Relaxed surfaces of CaIrO3 (Cmcm)

Miller indices refer to the conventional cell with roughly a = 3.1 Å, b = 9.9 Å, c = 7.3 Å. A slab's termination, or an adsorbate's site, needn't be the most stable one. Unless it was free, the lattice is the bulk crystal's, which may come from another functional.

A (130) slab with O added as an adsorbate (16 Ca, 16 Ir and 49 O atoms, net moment 0.4 μB), relaxed in RPBE with the first 44 atoms held:
81
Lattice="6.9589 0 0 0 14.8173 0 0 0 23.1294" pbc="T T F"
O 4.3 1.852 6.245
O 4.3 9.261 6.245
Ca 1.905 1.852 6.359
Ca 1.905 9.261 6.359
O 6.705 0.311 6.479
O 6.705 3.394 6.479
O 6.705 7.719 6.479
O 6.705 10.802 6.479
Ir 4.846 0.054 6.894
Ir 4.846 3.65 6.894
Ir 4.846 7.463 6.894
Ir 4.846 11.059 6.894
O 2.757 3.991 7.115
O 2.757 7.122 7.115
O 2.757 11.399 7.115
O 2.757 14.531 7.115
Ca 0.83 5.556 7.152
Ca 0.83 12.965 7.152
O 5.371 5.556 7.383
O 5.371 12.965 7.383
O 1.915 1.852 8.625
Ca 6.549 1.852 8.629
O 1.915 9.261 8.625
Ca 6.549 9.261 8.629
O 4.455 0.338 8.858
O 4.455 3.367 8.858
O 4.455 7.746 8.858
O 4.455 10.775 8.858
Ir 2.47 3.717 9.146
Ir 2.47 7.396 9.146
Ir 2.47 11.126 9.146
Ir 2.47 14.804 9.146
O 0.463 4.054 9.448
O 0.463 7.059 9.448
O 0.463 11.462 9.448
O 0.463 14.468 9.448
O 3.049 5.556 9.66
Ca 5.481 5.556 9.659
O 3.049 12.965 9.66
Ca 5.481 12.965 9.659
Ca 4.154 1.852 10.972
O 6.593 1.852 10.97
Ca 4.154 9.261 10.972
O 6.593 9.261 10.97
O 2.225 0.345 11.178
O 2.225 3.357 11.186
O 2.225 7.749 11.189
O 2.213 10.751 11.161
Ir 0.221 0.014 11.477
Ir 0.216 3.68 11.483
Ir 0.218 7.413 11.483
Ir 0.211 11.106 11.487
O 5.189 4.027 11.785
O 5.189 7.055 11.767
O 5.198 14.474 11.776
O 5.186 11.435 11.902
O 0.77 5.543 12.019
Ca 3.098 5.545 12.005
Ca 3.124 12.95 11.99
O 0.794 12.97 12.003
O 4.271 1.802 13.239
O 4.29 9.175 13.304
O 6.896 0.287 13.503
Ca 1.875 1.828 13.497
O 6.899 3.385 13.507
O 6.889 7.657 13.515
Ca 1.89 9.148 13.451
O 0.082 10.807 13.46
Ir 4.807 3.708 13.747
Ir 4.832 7.283 13.741
Ir 4.821 14.716 13.739
O 3.093 11.407 13.841
Ir 4.934 11.018 13.951
O 2.938 7.007 14.103
O 2.955 3.926 14.191
O 2.966 14.488 14.181
Ca 0.804 5.52 14.283
Ca 0.771 13.017 14.27
O 5.334 5.492 14.394
O 5.405 12.982 14.458
O 5.43 10.478 15.548

A (130) slab (16 Ca, 16 Ir and 48 O atoms, net moment 0.1 μB), relaxed in RPBE with the first 44 atoms held:
80
Lattice="6.9589 0 0 0 14.8173 0 0 0 23.1294" pbc="T T F"
O 4.3 1.852 6.245
O 4.3 9.261 6.245
Ca 1.905 1.852 6.359
Ca 1.905 9.261 6.359
O 6.705 0.311 6.479
O 6.705 3.394 6.479
O 6.705 7.719 6.479
O 6.705 10.802 6.479
Ir 4.846 0.054 6.894
Ir 4.846 3.65 6.894
Ir 4.846 7.463 6.894
Ir 4.846 11.059 6.894
O 2.757 3.991 7.115
O 2.757 7.122 7.115
O 2.757 11.399 7.115
O 2.757 14.531 7.115
Ca 0.83 5.556 7.152
Ca 0.83 12.965 7.152
O 5.371 5.556 7.383
O 5.371 12.965 7.383
O 1.915 1.852 8.625
Ca 6.549 1.852 8.629
O 1.915 9.261 8.625
Ca 6.549 9.261 8.629
O 4.455 0.338 8.858
O 4.455 3.367 8.858
O 4.455 7.746 8.858
O 4.455 10.775 8.858
Ir 2.47 3.717 9.146
Ir 2.47 7.396 9.146
Ir 2.47 11.126 9.146
Ir 2.47 14.804 9.146
O 0.463 4.054 9.448
O 0.463 7.059 9.448
O 0.463 11.462 9.448
O 0.463 14.468 9.448
O 3.049 5.556 9.66
Ca 5.481 5.556 9.659
O 3.049 12.965 9.66
Ca 5.481 12.965 9.659
Ca 4.154 1.852 10.972
O 6.593 1.852 10.97
Ca 4.154 9.261 10.972
O 6.593 9.261 10.97
O 2.223 0.346 11.186
O 2.224 3.359 11.187
O 2.224 7.757 11.183
O 2.223 10.765 11.183
Ir 0.214 0.014 11.484
Ir 0.214 3.689 11.485
Ir 0.215 7.423 11.483
Ir 0.215 11.098 11.483
O 5.186 4.043 11.776
O 5.187 7.077 11.768
O 5.187 11.446 11.77
O 5.187 14.479 11.775
O 0.771 5.555 12.019
Ca 3.09 5.559 11.999
O 0.77 12.965 12.017
Ca 3.09 12.964 12.001
O 4.274 1.849 13.243
O 4.267 9.26 13.255
O 6.884 0.288 13.511
Ca 1.863 1.845 13.49
O 6.88 3.413 13.512
O 6.882 7.702 13.509
Ca 1.861 9.259 13.481
O 6.882 10.819 13.509
Ir 4.795 3.755 13.74
Ir 4.8 7.353 13.73
Ir 4.801 11.167 13.732
Ir 4.799 14.761 13.738
O 2.935 7.104 14.139
O 2.936 11.411 14.144
O 2.947 3.978 14.189
O 2.941 14.526 14.163
Ca 0.765 5.558 14.271
Ca 0.777 12.962 14.271
O 5.32 5.557 14.379
O 5.322 12.962 14.38

A (130) slab with CO added as an adsorbate (1 C, 16 Ca, 16 Ir and 49 O atoms, net moment 2.6 μB), relaxed in RPBE with the first 44 atoms held:
82
Lattice="6.9589 0 0 0 14.8173 0 0 0 23.1294" pbc="T T F"
O 4.3 1.852 6.245
O 4.3 9.261 6.245
Ca 1.905 1.852 6.359
Ca 1.905 9.261 6.359
O 6.705 0.311 6.479
O 6.705 3.394 6.479
O 6.705 7.719 6.479
O 6.705 10.802 6.479
Ir 4.846 0.054 6.894
Ir 4.846 3.65 6.894
Ir 4.846 7.463 6.894
Ir 4.846 11.059 6.894
O 2.757 3.991 7.115
O 2.757 7.122 7.115
O 2.757 11.399 7.115
O 2.757 14.531 7.115
Ca 0.83 5.556 7.152
Ca 0.83 12.965 7.152
O 5.371 5.556 7.383
O 5.371 12.965 7.383
O 1.915 1.852 8.625
Ca 6.549 1.852 8.629
O 1.915 9.261 8.625
Ca 6.549 9.261 8.629
O 4.455 0.338 8.858
O 4.455 3.367 8.858
O 4.455 7.746 8.858
O 4.455 10.775 8.858
Ir 2.47 3.717 9.146
Ir 2.47 7.396 9.146
Ir 2.47 11.126 9.146
Ir 2.47 14.804 9.146
O 0.463 4.054 9.448
O 0.463 7.059 9.448
O 0.463 11.462 9.448
O 0.463 14.468 9.448
O 3.049 5.556 9.66
Ca 5.481 5.556 9.659
O 3.049 12.965 9.66
Ca 5.481 12.965 9.659
Ca 4.154 1.852 10.972
O 6.593 1.852 10.97
Ca 4.154 9.261 10.972
O 6.593 9.261 10.97
O 2.226 0.336 11.188
O 2.191 3.316 11.154
O 2.233 7.762 11.171
O 2.231 10.763 11.181
Ir 0.221 0.015 11.491
Ir 0.19 3.696 11.489
Ir 0.239 7.424 11.474
Ir 0.226 11.095 11.483
O 5.11 4.075 11.806
O 5.215 7.091 11.77
O 5.196 11.435 11.766
O 5.203 14.457 11.784
Ca 3.152 5.456 12.016
O 0.772 5.552 11.988
Ca 3.098 12.949 12.002
O 0.782 12.965 12.024
O 4.344 1.814 13.239
O 4.295 9.238 13.279
O 6.886 0.268 13.514
Ca 1.92 1.92 13.48
O 0.006 3.389 13.506
O 6.944 7.717 13.489
Ca 1.889 9.252 13.494
O 6.901 10.814 13.507
Ir 4.877 7.323 13.724
Ir 4.825 11.149 13.724
Ir 4.806 14.745 13.755
Ir 4.932 3.66 13.918
O 2.885 4.041 13.928
O 3.006 7.084 14.134
O 2.947 11.416 14.104
O 2.984 14.542 14.244
Ca 0.957 5.524 14.268
Ca 0.773 12.965 14.281
O 5.475 5.609 14.419
O 5.331 12.934 14.381
C 4.943 3.234 15.693
O 4.974 2.967 16.831

A (130) slab with C added as an adsorbate (1 C, 16 Ca, 16 Ir and 48 O atoms, net moment 1.1 μB), relaxed in RPBE with the first 44 atoms held:
81
Lattice="6.9589 0 0 0 14.8173 0 0 0 23.1294" pbc="T T F"
O 4.3 1.852 6.245
O 4.3 9.261 6.245
Ca 1.905 1.852 6.359
Ca 1.905 9.261 6.359
O 6.705 0.311 6.479
O 6.705 3.394 6.479
O 6.705 7.719 6.479
O 6.705 10.802 6.479
Ir 4.846 0.054 6.894
Ir 4.846 3.65 6.894
Ir 4.846 7.463 6.894
Ir 4.846 11.059 6.894
O 2.757 3.991 7.115
O 2.757 7.122 7.115
O 2.757 11.399 7.115
O 2.757 14.531 7.115
Ca 0.83 5.556 7.152
Ca 0.83 12.965 7.152
O 5.371 5.556 7.383
O 5.371 12.965 7.383
O 1.915 1.852 8.625
Ca 6.549 1.852 8.629
O 1.915 9.261 8.625
Ca 6.549 9.261 8.629
O 4.455 0.338 8.858
O 4.455 3.367 8.858
O 4.455 7.746 8.858
O 4.455 10.775 8.858
Ir 2.47 3.717 9.146
Ir 2.47 7.396 9.146
Ir 2.47 11.126 9.146
Ir 2.47 14.804 9.146
O 0.463 4.054 9.448
O 0.463 7.059 9.448
O 0.463 11.462 9.448
O 0.463 14.468 9.448
O 3.049 5.556 9.66
Ca 5.481 5.556 9.659
O 3.049 12.965 9.66
Ca 5.481 12.965 9.659
Ca 4.154 1.852 10.972
O 6.593 1.852 10.97
Ca 4.154 9.261 10.972
O 6.593 9.261 10.97
O 2.228 0.344 11.167
O 2.229 3.36 11.182
O 2.225 7.741 11.184
O 2.201 10.713 11.165
Ir 0.237 0.013 11.479
Ir 0.223 3.685 11.48
Ir 0.22 7.422 11.489
Ir 0.178 11.113 11.474
O 5.173 11.522 11.615
O 5.194 4.029 11.768
O 5.195 7.062 11.776
O 5.225 14.479 11.798
O 0.774 5.554 12.022
Ca 3.098 5.552 12.01
Ca 3.196 12.802 12.005
O 0.804 12.955 11.98
O 4.281 1.82 13.257
O 4.318 9.236 13.285
O 6.924 0.28 13.496
Ca 1.876 1.841 13.521
O 6.9 3.401 13.508
O 6.882 7.682 13.513
Ca 1.888 9.316 13.484
O 6.943 10.82 13.493
Ir 4.815 3.731 13.727
Ir 4.809 7.333 13.747
Ir 4.84 14.723 13.738
O 2.941 11.437 13.961
O 2.951 3.977 14.14
Ir 4.9 11.006 14.148
O 2.962 7.089 14.177
O 3.014 14.54 14.236
Ca 0.773 5.559 14.283
Ca 0.863 12.93 14.265
O 5.325 5.522 14.373
O 5.426 13.005 14.471
C 5.177 10.496 15.741

A (130) slab with C added as an adsorbate (1 C, 16 Ca, 16 Ir and 48 O atoms, net moment 0.6 μB), relaxed in RPBE with the first 44 atoms held:
81
Lattice="6.9589 0 0 0 14.8173 0 0 0 23.1294" pbc="T T F"
O 4.3 1.852 6.245
O 4.3 9.261 6.245
Ca 1.905 1.852 6.359
Ca 1.905 9.261 6.359
O 6.705 0.311 6.479
O 6.705 3.394 6.479
O 6.705 7.719 6.479
O 6.705 10.802 6.479
Ir 4.846 0.054 6.894
Ir 4.846 3.65 6.894
Ir 4.846 7.463 6.894
Ir 4.846 11.059 6.894
O 2.757 3.991 7.115
O 2.757 7.122 7.115
O 2.757 11.399 7.115
O 2.757 14.531 7.115
Ca 0.83 5.556 7.152
Ca 0.83 12.965 7.152
O 5.371 5.556 7.383
O 5.371 12.965 7.383
O 1.915 1.852 8.625
Ca 6.549 1.852 8.629
O 1.915 9.261 8.625
Ca 6.549 9.261 8.629
O 4.455 0.338 8.858
O 4.455 3.367 8.858
O 4.455 7.746 8.858
O 4.455 10.775 8.858
Ir 2.47 3.717 9.146
Ir 2.47 7.396 9.146
Ir 2.47 11.126 9.146
Ir 2.47 14.804 9.146
O 0.463 4.054 9.448
O 0.463 7.059 9.448
O 0.463 11.462 9.448
O 0.463 14.468 9.448
O 3.049 5.556 9.66
Ca 5.481 5.556 9.659
O 3.049 12.965 9.66
Ca 5.481 12.965 9.659
Ca 4.154 1.852 10.972
O 6.593 1.852 10.97
Ca 4.154 9.261 10.972
O 6.593 9.261 10.97
O 2.21 0.331 11.205
O 2.246 3.338 11.156
O 2.221 7.763 11.17
O 2.22 10.759 11.184
Ir 0.268 3.673 11.52
Ir 0.218 7.416 11.46
Ir 0.21 11.089 11.486
Ir 0.186 14.806 11.484
O 5.184 7.078 11.733
O 5.176 11.419 11.777
O 5.147 14.471 11.759
O 5.209 4.031 11.87
Ca 3.128 5.521 11.99
O 0.796 5.565 11.991
O 0.755 12.946 12.021
Ca 3.081 12.931 11.993
O 4.293 1.79 13.259
O 4.225 9.191 13.273
Ca 1.86 1.564 13.411
O 6.832 0.234 13.514
O 0.576 3.447 13.471
O 6.858 7.698 13.48
Ca 1.847 9.187 13.465
O 6.875 10.771 13.507
Ir 4.796 7.284 13.68
Ir 4.779 11.105 13.737
Ir 4.768 14.691 13.745
Ir 4.703 3.629 13.931
O 2.895 6.943 14.047
O 2.932 11.343 14.17
O 2.914 14.367 14.162
Ca 0.644 5.625 14.252
Ca 0.763 12.88 14.284
O 5.245 5.517 14.376
O 5.338 12.895 14.378
C 4.136 3.35 15.635
O 3.744 3.175 16.731

A (130) slab with O added as an adsorbate (16 Ca, 16 Ir and 49 O atoms, net moment 0.2 μB), relaxed in r2SCAN with the first 40 atoms held:
81
Lattice="6.8203 0 0 0 14.5759 0 0 0 22.9968" pbc="T T F"
O 4.152 1.822 6.242
O 4.152 9.11 6.242
Ca 1.765 1.822 6.346
Ca 1.765 9.11 6.346
O 6.565 0.346 6.539
O 6.565 3.298 6.539
O 6.565 7.634 6.539
O 6.565 10.586 6.539
Ir 4.71 0.05 6.886
Ir 4.71 3.594 6.886
Ir 4.71 7.337 6.886
Ir 4.71 10.882 6.886
O 2.665 3.936 7.114
O 2.665 6.996 7.114
O 2.665 11.224 7.114
O 2.665 14.284 7.114
Ca 0.773 5.466 7.227
Ca 0.773 12.754 7.227
O 5.215 5.466 7.412
O 5.215 12.754 7.412
O 1.863 1.822 8.592
Ca 6.379 1.822 8.573
O 1.863 9.11 8.592
Ca 6.379 9.11 8.573
O 4.376 0.339 8.831
O 4.376 3.305 8.831
O 4.376 7.627 8.831
O 4.376 10.593 8.831
Ir 2.408 3.654 9.109
Ir 2.408 7.278 9.109
Ir 2.408 10.942 9.109
Ir 2.408 14.566 9.109
O 0.432 4 9.376
O 0.432 6.932 9.376
O 0.432 11.288 9.376
O 0.432 14.22 9.376
O 2.987 5.466 9.624
O 2.987 12.754 9.624
Ca 5.347 5.466 9.656
Ca 5.347 12.754 9.656
Ca 4.07 1.819 10.851
O 6.434 1.818 10.876
Ca 4.082 9.134 10.898
O 6.426 9.108 10.886
O 2.161 0.372 11.106
O 2.157 3.272 11.109
O 2.156 7.649 11.12
O 2.153 10.556 11.092
Ir 0.196 0.007 11.383
Ir 0.192 3.626 11.39
Ir 0.19 7.286 11.396
Ir 0.184 10.932 11.393
O 5.045 3.965 11.678
O 5.038 6.934 11.678
O 5.045 14.24 11.663
O 5.038 11.271 11.805
Ca 3.029 5.447 11.933
O 0.728 5.454 11.935
O 0.762 12.758 11.909
Ca 3.056 12.759 11.909
O 4.197 1.773 13.098
O 4.207 9.037 13.171
Ca 1.839 1.798 13.294
Ca 1.84 9.012 13.279
O 0.054 10.632 13.337
O 6.76 0.295 13.376
O 6.758 3.31 13.382
O 6.757 7.548 13.403
Ir 4.728 3.646 13.618
Ir 4.736 7.173 13.632
Ir 4.735 14.478 13.608
O 2.992 11.232 13.719
Ir 4.821 10.846 13.819
O 2.86 3.922 13.949
O 2.85 6.877 13.936
O 2.858 14.211 13.947
Ca 0.862 5.431 14.175
Ca 0.838 12.802 14.151
O 5.257 5.406 14.269
O 5.31 12.766 14.314
O 5.302 10.29 15.388

A (130) slab with O2H added as an adsorbate (16 Ca, 1 H, 16 Ir and 50 O atoms, net moment 0.9 μB), relaxed in r2SCAN with the first 40 atoms held:
83
Lattice="6.8203 0 0 0 14.5759 0 0 0 22.9968" pbc="T T F"
O 4.152 1.822 6.242
O 4.152 9.11 6.242
Ca 1.765 1.822 6.346
Ca 1.765 9.11 6.346
O 6.565 0.346 6.539
O 6.565 3.298 6.539
O 6.565 7.634 6.539
O 6.565 10.586 6.539
Ir 4.71 0.05 6.886
Ir 4.71 3.594 6.886
Ir 4.71 7.337 6.886
Ir 4.71 10.882 6.886
O 2.665 3.936 7.114
O 2.665 6.996 7.114
O 2.665 11.224 7.114
O 2.665 14.284 7.114
Ca 0.773 5.466 7.227
Ca 0.773 12.754 7.227
O 5.215 5.466 7.412
O 5.215 12.754 7.412
O 1.863 1.822 8.592
Ca 6.379 1.822 8.573
O 1.863 9.11 8.592
Ca 6.379 9.11 8.573
O 4.376 0.339 8.831
O 4.376 3.305 8.831
O 4.376 7.627 8.831
O 4.376 10.593 8.831
Ir 2.408 3.654 9.109
Ir 2.408 7.278 9.109
Ir 2.408 10.942 9.109
Ir 2.408 14.566 9.109
O 0.432 4 9.376
O 0.432 6.932 9.376
O 0.432 11.288 9.376
O 0.432 14.22 9.376
O 2.987 5.466 9.624
O 2.987 12.754 9.624
Ca 5.347 5.466 9.656
Ca 5.347 12.754 9.656
Ca 4.077 9.111 10.849
O 6.433 1.825 10.876
Ca 4.082 1.856 10.858
O 6.447 9.111 10.879
O 2.159 0.373 11.107
O 2.137 3.259 11.089
O 2.164 7.657 11.109
O 2.16 10.564 11.109
Ir 0.196 0.013 11.393
Ir 0.182 3.641 11.389
Ir 0.204 7.297 11.393
Ir 0.198 10.924 11.391
O 4.994 4.024 11.667
O 5.064 6.966 11.675
O 5.051 11.266 11.674
O 5.049 14.234 11.676
O 0.738 5.465 11.932
Ca 3.068 5.455 11.923
O 0.736 12.756 11.932
Ca 3.037 12.756 11.934
O 4.239 1.795 13.105
O 4.202 9.101 13.088
Ca 1.867 1.806 13.31
Ca 1.843 9.11 13.307
O 6.768 0.297 13.39
O 6.773 3.313 13.384
O 6.77 7.592 13.388
O 6.764 10.624 13.385
Ir 4.746 7.243 13.619
Ir 4.735 10.972 13.618
Ir 4.747 14.507 13.625
Ir 4.804 3.619 13.692
O 2.894 3.983 13.771
O 2.864 11.251 13.947
O 2.862 14.223 13.922
O 2.888 6.954 13.982
Ca 0.894 5.465 14.171
Ca 0.865 12.752 14.174
O 5.3 5.473 14.306
O 5.26 12.736 14.264
O 4.856 3.134 15.547
H 4.584 4.965 15.851
O 4.434 4.177 16.429

A (110) slab (16 Ca, 16 Ir and 48 O atoms), relaxed in r2SCAN:
80
Lattice="5.1395 0 0 0 14.5759 0 0 0 26.3263" pbc="T T F"
O 0.657 0.154 7.479
O 0.657 3.49 7.479
O 0.657 7.441 7.479
O 0.657 10.778 7.479
Ca 1.887 5.466 7.981
Ca 1.887 12.754 7.981
O 3.729 1.822 8.225
O 3.729 9.11 8.225
Ir 4.406 0.026 8.651
Ir 4.406 3.618 8.651
Ir 4.406 7.314 8.651
Ir 4.406 10.906 8.651
Ca 1.663 1.822 9.031
Ca 1.663 9.11 9.031
O 5.028 5.466 9.057
O 5.028 12.754 9.057
O 2.591 3.979 9.695
O 2.591 6.953 9.695
O 2.591 11.267 9.695
O 2.591 14.241 9.695
O 4.808 0.342 10.568
O 4.808 3.302 10.568
O 4.808 7.63 10.568
O 4.808 10.59 10.568
Ca 0.927 5.466 11.016
Ca 0.927 12.754 11.016
O 2.465 1.822 11.294
O 2.465 9.11 11.294
Ir 3.187 0.001 11.642
Ir 3.187 3.643 11.642
Ir 3.187 7.289 11.641
Ir 3.187 10.931 11.641
O 3.896 5.466 11.964
O 3.896 12.754 11.964
Ca 0.414 1.822 12.336
Ca 0.414 9.11 12.336
O 1.536 3.993 12.775
O 1.536 6.939 12.775
O 1.536 11.281 12.775
O 1.536 14.227 12.775
O 3.856 0.364 13.546
O 3.856 3.28 13.546
O 3.856 7.652 13.546
O 3.856 10.568 13.546
Ca 4.972 5.466 14.008
Ca 4.972 12.754 14.008
O 1.49 1.822 14.378
O 1.49 9.11 14.378
Ir 2.217 -0.001 14.681
Ir 2.217 3.645 14.681
Ir 2.217 7.287 14.681
Ir 2.217 10.933 14.681
O 2.913 5.466 15.053
O 2.913 12.754 15.053
Ca 4.465 1.822 15.328
Ca 4.465 9.11 15.328
O 0.584 3.969 15.75
O 0.584 6.963 15.75
O 0.584 11.257 15.75
O 0.584 14.251 15.75
O 2.805 0.34 16.629
O 2.805 3.304 16.629
O 2.805 7.628 16.629
O 2.805 10.592 16.629
O 0.364 1.822 17.28
Ca 3.725 5.466 17.332
O 0.364 9.11 17.28
Ca 3.725 12.754 17.332
Ir 0.998 3.674 17.669
Ir 0.998 7.258 17.669
Ir 0.998 10.962 17.669
Ir 0.998 14.546 17.669
O 1.634 5.466 18.098
O 1.634 12.754 18.098
Ca 3.509 1.822 18.356
Ca 3.509 9.11 18.356
O 4.739 3.777 18.843
O 4.739 7.155 18.843
O 4.739 11.065 18.843
O 4.739 14.443 18.843

A (131) slab (20 Ca, 20 Ir and 60 O atoms, net moment 4 μB), relaxed in r2SCAN:
100
Lattice="6.8203 0 0 -2.3992 15.2681 0 0 0 25.8676" pbc="T T F"
O 4.772 3.614 7.912
Ir -0.15 3.799 7.916
O 0.785 5.328 7.913
O -0.216 11.379 8.031
O 2.114 7.456 8.5
O 2.838 12.806 8.458
O 4.129 15.093 8.527
Ca 1.659 1.163 8.609
Ca 3.115 5.343 8.567
O -0.545 8.854 8.629
Ca 3.904 8.882 8.642
Ca -1.723 12.997 8.563
O 3.996 1.133 8.698
Ir 0.176 7.075 8.652
Ir 2.254 14.572 8.696
O 4.959 6.584 8.773
O 0.232 14.192 8.778
O -0.34 2.445 9.278
O 1.902 10.085 9.492
Ir 0.03 10.454 9.573
Ir 4.508 2.741 9.688
O 2.517 3.04 9.997
O 4.837 10.704 9.984
O -0.137 6.598 10.548
Ca 2.873 11.932 10.617
O 1.945 14.309 10.607
O 5.168 4.339 10.701
O 0.546 12.02 10.7
O 1.789 0.539 10.797
Ca 6.307 0.568 10.833
Ca 0.698 4.355 10.825
Ir 4.685 6.264 10.763
Ca 1.826 8.156 10.812
O 4.14 8.179 10.794
Ir -0.026 13.916 10.781
O 2.68 5.851 10.924
O -2.004 13.494 10.936
O -0.152 9.477 11.398
O 4.287 1.814 11.5
Ir 4.678 9.771 11.819
Ir 2.313 2.113 11.852
O 0.315 2.38 12.232
O 2.706 10.022 12.236
O 4.406 6.017 12.793
O -0.233 13.677 12.8
O 2.913 3.705 12.857
Ca 5.234 3.68 12.915
Ir 2.399 5.604 12.935
Ca 0.725 11.312 12.875
O -1.599 11.36 12.859
Ir 4.61 13.237 12.936
Ca -0.436 7.527 12.953
O 1.893 7.5 13.019
O 4.003 15.111 13.016
Ca 1.677 15.161 12.994
O 0.385 5.203 13.07
O 2.631 12.801 13.075
O 2.09 1.173 13.619
O 4.475 8.816 13.629
Ir 2.487 9.093 14.023
Ir 0.118 1.437 14.054
O 0.516 9.389 14.367
O 4.948 1.724 14.475
O 2.116 5.365 14.947
O 4.406 12.989 14.94
Ca -1.511 10.637 15.035
O 0.661 3.038 15.067
Ca 2.971 3.057 15.063
Ir 0.112 4.946 15.11
Ca 4.099 6.853 15.06
O 3.013 10.67 15.074
Ir 2.424 12.559 15.091
O -0.349 6.869 15.171
O 1.856 14.449 15.166
Ca -0.475 14.547 15.249
O 4.937 4.616 15.325
O 0.446 12.172 15.264
O -0.041 0.504 15.887
O 2.29 8.167 15.892
Ir 0.292 8.464 16.184
Ir 4.767 0.75 16.3
O 2.894 1.122 16.37
O 5.139 8.769 16.586
O -0.16 4.621 17.103
O 2.175 12.286 17.087
Ca 0.874 2.343 17.222
Ir 4.618 4.132 17.222
O 0.799 10.081 17.173
Ir 0.147 11.899 17.174
O 5.322 2.348 17.265
Ca 1.679 5.87 17.311
Ca 3.144 10.038 17.261
O -1.727 11.385 17.345
Ca 4.131 13.48 17.303
O 2.674 3.757 17.368
O -0.424 13.664 17.413
O 2.618 15.087 17.839
O 4.015 5.879 17.944
Ir 4.945 7.412 17.951
O 0.021 7.603 17.965

A (221) slab (16 Ca, 16 Ir and 48 O atoms, net moment 0.5 μB), relaxed in r2SCAN with the first 30 atoms held:
80
Lattice="5.1395 0 0 0.9778 14.8846 0 0 0 26.5404" pbc="T T F"
O 4.893 4.694 11.064
Ir 4.163 6.527 11.202
O 3.436 8.358 11.34
O 2.505 3.085 11.643
Ca 1.85 12.03 11.575
O 5.817 14.257 11.647
Ir 4.163 10.093 11.94
O 4.839 2.21 12.234
O 2.505 5.94 12.233
Ca 1.33 8.158 12.303
O 4.893 11.83 12.541
Ir 4.163 13.664 12.679
O 2.458 0.61 12.817
Ca 0.872 4.282 13.052
O 4.839 6.509 13.124
O 2.505 10.222 13.119
Ir 3.185 2.345 13.416
O 4.839 9.346 13.711
O 2.505 13.077 13.71
Ca 0.352 0.411 13.78
O 3.915 4.083 14.018
Ir 3.185 5.916 14.155
O 2.458 7.747 14.293
Ca 0.872 11.419 14.528
O 1.527 2.474 14.596
O 4.839 13.646 14.601
Ir 3.185 9.482 14.893
O 3.861 1.599 15.188
O 1.527 5.329 15.187
Ca 5.492 7.547 15.257
O 0.703 5.775 6.937
O 1.602 10.616 7.825
Ir 5.037 4.359 7.943
Ca 2.198 1.442 8.002
O 4.233 14.248 8.002
Ir 5.088 6.872 8.255
O 4.683 8.842 8.253
O 3.412 3.488 8.632
Ca 2.75 12.613 8.578
O 1.66 14.833 8.917
Ir 5.297 10.563 8.97
O 0.59 2.905 9.094
Ca 2.539 8.834 9.177
O 3.422 6.631 9.35
O 5.864 12.403 9.591
Ir 5.121 14.257 9.698
O 3.384 1.189 9.897
Ca 1.918 4.895 10.01
O 0.661 7.098 10.104
O 3.523 10.771 10.109
Ir 4.151 2.953 10.443
O 0.658 9.979 10.8
O 3.497 13.635 10.756
Ca 1.299 1.03 10.909
O 3.936 11.2 15.531
Ir 3.203 13.061 15.629
O 1.473 0.007 15.839
Ca 5.064 3.696 15.908
O 3.845 5.951 16.067
O 1.591 9.624 16.097
Ir 2.206 1.752 16.414
O 3.865 8.753 16.692
O 1.557 12.53 16.736
O 2.966 3.522 16.895
Ca 5.493 14.751 16.879
Ir 2.226 5.325 17.13
O 1.486 7.158 17.21
O 0.517 1.936 17.347
O 3.866 12.902 17.533
Ca 4.928 10.687 17.578
O 0.546 4.796 17.923
Ir 2.126 8.903 17.884
O 3.089 1.212 18
Ca 4.632 6.927 18.283
O 2.915 10.56 18.631
Ir 2.247 12.345 18.558
Ca 4.241 3.156 18.712
O 3.117 5.308 18.809
O 0.69 8.917 19.039
O 1.51 13.019 19.933
